Relaxed structures: Bi(0001) on W-ended WC(0001) (tungsten carbide structure)

The metal film is strained to fit the substrate, and the learned potential PET-MAD placed it. DFT then relaxed the substrate's upper half and the film's two nearest planes, with the rest of the film rigid.

The substrate's slab alone (48 C and 48 W atoms), relaxed in r2SCAN+rVV10:
96
Lattice="11.6268 0 0 5.8134 10.0691 0 0 0 30.3877" pbc="T T F"
C 1.447 0.84 5.5
C 4.353 0.84 5.5
C 7.26 0.84 5.5
C 10.167 0.84 5.5
C 2.9 3.357 5.5
C 5.807 3.357 5.5
C 8.713 3.357 5.5
C 11.62 3.357 5.5
C 4.353 5.874 5.5
C 7.26 5.874 5.5
C 10.167 5.874 5.5
C 13.073 5.874 5.5
C 5.807 8.392 5.5
C 8.713 8.392 5.5
C 11.62 8.392 5.5
C 14.527 8.392 5.5
W 2.904 0.001 6.59
W 5.81 0.001 6.59
W 8.717 0.001 6.59
W 11.624 0.001 6.59
W 4.357 2.518 6.59
W 7.263 2.518 6.59
W 10.17 2.518 6.59
W 13.077 2.518 6.59
W 5.81 5.036 6.59
W 8.717 5.036 6.59
W 11.624 5.036 6.59
W 14.53 5.036 6.59
W 7.263 7.553 6.59
W 10.17 7.553 6.59
W 13.077 7.553 6.59
W 15.984 7.553 6.59
C 1.453 0.839 8.089
C 4.36 0.839 8.089
C 7.267 0.839 8.089
C 10.173 0.839 8.089
C 2.907 3.356 8.089
C 5.813 3.356 8.089
C 8.72 3.356 8.089
C 11.627 3.356 8.089
C 4.36 5.874 8.089
C 7.267 5.874 8.089
C 10.173 5.874 8.089
C 13.08 5.874 8.089
C 5.813 8.391 8.089
C 8.72 8.391 8.089
C 11.627 8.391 8.089
C 14.533 8.391 8.089
W -0.001 -0.001 9.461
W 2.905 -0.001 9.461
W 5.812 0 9.461
W 8.719 -0.001 9.461
W 1.452 2.517 9.461
W 4.359 2.517 9.461
W 7.265 2.517 9.461
W 10.172 2.517 9.461
W 2.905 5.034 9.461
W 5.812 5.034 9.461
W 8.719 5.034 9.461
W 11.626 5.034 9.461
W 4.359 7.551 9.461
W 7.265 7.551 9.461
W 10.172 7.551 9.461
W 13.079 7.551 9.461
C 1.452 0.839 10.905
C 4.358 0.839 10.905
C 7.265 0.839 10.905
C 10.172 0.839 10.905
C 2.905 3.356 10.905
C 5.812 3.356 10.905
C 8.719 3.356 10.905
C 11.625 3.356 10.905
C 4.358 5.873 10.905
C 7.265 5.873 10.905
C 10.172 5.873 10.905
C 13.079 5.873 10.905
C 5.812 8.39 10.905
C 8.719 8.39 10.905
C 11.625 8.39 10.905
C 14.532 8.39 10.905
W 2.905 -0.001 12.26
W 5.812 -0.001 12.26
W 8.719 -0.001 12.26
W 11.625 -0.001 12.26
W 4.358 2.517 12.26
W 7.265 2.517 12.26
W 10.172 2.517 12.26
W 13.079 2.517 12.26
W 5.812 5.034 12.26
W 8.719 5.034 12.26
W 11.625 5.034 12.26
W 14.532 5.034 12.26
W 7.265 7.551 12.26
W 10.172 7.551 12.26
W 13.078 7.551 12.26
W 15.985 7.551 12.26

The strained film alone (42 Bi atoms), relaxed in r2SCAN+rVV10:
42
Lattice="11.6268 0 0 5.8134 10.0691 0 0 0 30.3877" pbc="T T F"
Bi 8.989 0.286 14.306
Bi 1.515 1.725 14.306
Bi 5.667 3.163 14.306
Bi 9.82 4.602 14.306
Bi 13.972 6.04 14.306
Bi 6.498 7.478 14.306
Bi 10.65 8.917 14.306
Bi 6.497 0.766 15.969
Bi 10.65 2.204 15.969
Bi 3.175 3.643 15.969
Bi 7.328 5.081 15.969
Bi 11.48 6.52 15.969
Bi 15.633 7.958 15.969
Bi 8.158 9.397 15.969
Bi 4.009 1.245 18.578
Bi 8.161 2.684 18.578
Bi 12.313 4.122 18.578
Bi 4.839 5.561 18.578
Bi 8.991 6.999 18.578
Bi 13.144 8.438 18.578
Bi 17.296 9.876 18.578
Bi 8.991 0.287 20.191
Bi 1.517 1.725 20.191
Bi 5.67 3.163 20.191
Bi 9.822 4.602 20.191
Bi 13.974 6.04 20.191
Bi 6.5 7.479 20.191
Bi 10.652 8.917 20.191
Bi 6.5 0.766 22.589
Bi 10.652 2.204 22.589
Bi 3.178 3.643 22.589
Bi 7.331 5.081 22.589
Bi 11.483 6.52 22.589
Bi 15.635 7.958 22.589
Bi 8.161 9.397 22.589
Bi 4.009 1.245 24.202
Bi 8.161 2.684 24.202
Bi 12.313 4.122 24.202
Bi 4.839 5.561 24.202
Bi 8.991 6.999 24.202
Bi 13.144 8.438 24.202
Bi 17.296 9.876 24.202
